Relaxed structures: Cmcm CaSO4(001) on P63/mmc MoTe2(0001)

2 cells of CaSO4(001) on 4 of MoTe2(0001), with [010] along [1-100]; the film is strained by +2.1% and −0.6% in the plane and +0.1% along its normal. The learned potential PET-MAD placed the film on the substrate, for up to three pairs of terminations. DFT then relaxed up to 6 Å on each side of the interface, with the rest of the substrate held and the rest of the film rigid, and the same atoms of each slab alone.

The interface (12 Ca, 16 Mo, 48 O, 12 S and 32 Te atoms), relaxed in r2SCAN+rVV10:
120
Lattice="0 6.1415 0 -7.0916 0 0 0 0 60.48" pbc="T T F"
Te -5.324 1.024 6.551
Te -1.778 1.024 6.551
Te -3.551 4.094 6.551
Te -0.005 4.094 6.551
Mo -3.553 2.048 8.341
Mo -0.007 2.048 8.341
Mo -5.326 5.119 8.341
Mo -1.78 5.119 8.341
Te -5.325 1.024 10.134
Te -1.779 1.024 10.134
Te -3.552 4.094 10.134
Te -0.006 4.094 10.134
Te -3.546 2.047 13.612
Te 0 2.047 13.612
Te -5.319 5.118 13.612
Te -1.773 5.118 13.612
Mo -5.319 1.024 15.408
Mo -1.773 1.024 15.408
Mo -3.546 4.094 15.408
Mo 0 4.094 15.408
Te -3.546 2.047 17.203
Te 0 2.047 17.203
Te -5.319 5.118 17.203
Te -1.773 5.118 17.203
Te -5.319 1.024 20.732
Te -1.773 1.024 20.732
Te -3.546 4.094 20.732
Te 0 4.094 20.732
Mo -3.546 2.047 22.527
Mo 0 2.047 22.527
Mo -5.319 5.118 22.527
Mo -1.773 5.118 22.527
Te -5.319 1.024 24.323
Te -1.773 1.024 24.323
Te -3.546 4.094 24.323
Te 0 4.094 24.323
Te -7.079 2.057 27.805
Te -3.532 2.071 27.808
Te -5.302 5.136 27.806
Te -1.752 5.13 27.805
Mo -5.304 1.042 29.598
Mo -1.763 1.033 29.598
Mo -7.07 4.103 29.601
Mo -3.527 4.124 29.6
Te -7.086 2.042 31.38
Te -3.532 2.086 31.387
Te -5.305 5.145 31.395
Te -1.741 5.127 31.392
O -3.075 0.397 34.158
O -6.612 3.531 34.168
O -5.429 1.673 35.232
O -0.718 1.682 35.236
Ca -3.075 2.483 35.331
S -6.617 2.573 35.277
O -4.257 4.717 35.28
O -1.874 4.727 35.28
Ca -6.609 5.58 35.339
S -3.068 5.614 35.295
O -3.071 0.312 36.525
O -6.612 3.373 36.53
O -3.063 2.835 37.618
O -6.608 5.914 37.618
S -6.609 0.658 38.806
Ca -3.064 0.669 38.805
O -5.413 1.527 38.812
O -0.715 1.524 38.812
Ca -6.611 3.742 38.804
S -3.064 3.725 38.803
O -4.261 4.592 38.807
O -1.868 4.594 38.807
O -3.062 2.828 39.981
O -6.608 5.899 39.981
O -3.079 0.316 41.112
O -6.625 3.386 41.112
O -5.437 1.633 42.29
O -0.749 1.635 42.291
S -6.636 2.497 42.291
Ca -3.093 2.481 42.291
O -4.294 4.706 42.291
O -1.891 4.704 42.29
Ca -6.638 5.552 42.291
S -3.09 5.568 42.291
O -3.079 0.316 43.469
O -6.625 3.387 43.469
O -3.061 2.829 44.601
O -6.606 5.899 44.601
S -6.596 0.647 45.78
Ca -3.048 0.662 45.779
O -5.393 1.51 45.782
O -0.704 1.509 45.78
Ca -6.593 3.733 45.779
S -3.05 3.718 45.78
O -4.25 4.58 45.78
O -1.847 4.581 45.782
O -3.062 2.828 46.958
O -6.608 5.899 46.958
O -3.079 0.316 48.089
O -6.625 3.386 48.089
O -5.429 1.618 49.259
O -0.729 1.618 49.259
S -6.625 2.486 49.263
Ca -3.079 2.475 49.275
O -4.275 4.689 49.259
O -1.883 4.689 49.259
Ca -6.625 5.545 49.275
S -3.079 5.557 49.263
O -3.079 0.3 50.451
O -6.625 3.371 50.451
O -3.07 2.844 51.565
O -6.616 5.914 51.565
Ca -3.071 0.664 52.718
Ca -6.616 3.735 52.718
S -6.617 0.592 52.813
O -5.428 1.488 52.831
O -0.715 1.487 52.831
S -3.071 3.663 52.813
O -4.26 4.558 52.831
O -1.882 4.559 52.831
O -3.071 2.728 53.938
O -6.617 5.798 53.938

The strained slab of Cmcm CaSO4(001) alone (12 Ca, 48 O and 12 S atoms), relaxed in r2SCAN+rVV10:
72
Lattice="0 6.1415 0 -7.0916 0 0 0 0 33.6" pbc="T T F"
O -3.061 0.425 6.898
O -6.607 3.496 6.898
O -5.419 1.664 8.006
O -0.706 1.667 8.006
S -6.607 2.562 8.024
O -4.252 4.738 8.006
O -1.873 4.735 8.006
S -3.061 5.633 8.024
Ca -3.062 2.487 8.117
Ca -6.608 5.558 8.117
O -3.06 0.312 9.27
O -6.606 3.383 9.27
O -3.06 2.858 10.383
O -6.606 5.929 10.383
S -6.606 0.673 11.571
Ca -3.063 0.684 11.561
O -5.411 1.542 11.576
O -0.712 1.538 11.575
S -3.06 3.743 11.571
Ca -6.609 3.754 11.561
O -4.257 4.609 11.575
O -1.865 4.612 11.576
O -3.06 2.844 12.746
O -6.605 5.914 12.746
O -3.077 0.331 13.877
O -6.622 3.402 13.877
O -5.435 1.649 15.055
O -0.746 1.651 15.056
S -6.633 2.513 15.055
Ca -3.09 2.496 15.056
O -4.292 4.722 15.056
O -1.889 4.72 15.055
Ca -6.636 5.567 15.056
S -3.088 5.584 15.055
O -3.076 0.331 16.234
O -6.622 3.402 16.234
O -3.058 2.844 17.366
O -6.604 5.915 17.366
S -6.593 0.662 18.545
Ca -3.045 0.677 18.544
O -5.391 1.526 18.546
O -0.702 1.525 18.544
Ca -6.591 3.748 18.544
S -3.048 3.733 18.545
O -4.248 4.595 18.544
O -1.845 4.596 18.546
O -3.06 2.844 19.723
O -6.605 5.914 19.723
O -3.077 0.331 20.854
O -6.622 3.402 20.854
O -5.426 1.633 22.024
O -0.727 1.634 22.024
S -6.622 2.501 22.027
Ca -3.077 2.49 22.039
O -4.273 4.705 22.024
O -1.88 4.704 22.024
Ca -6.622 5.561 22.039
S -3.076 5.572 22.027
O -3.077 0.316 23.215
O -6.623 3.387 23.215
O -3.068 2.859 24.329
O -6.614 5.93 24.329
Ca -3.068 0.679 25.483
Ca -6.614 3.75 25.483
S -6.614 0.608 25.577
O -5.425 1.504 25.595
O -0.712 1.502 25.595
S -3.068 3.678 25.577
O -4.258 4.573 25.595
O -1.879 4.574 25.595
O -3.068 2.743 26.702
O -6.614 5.814 26.702
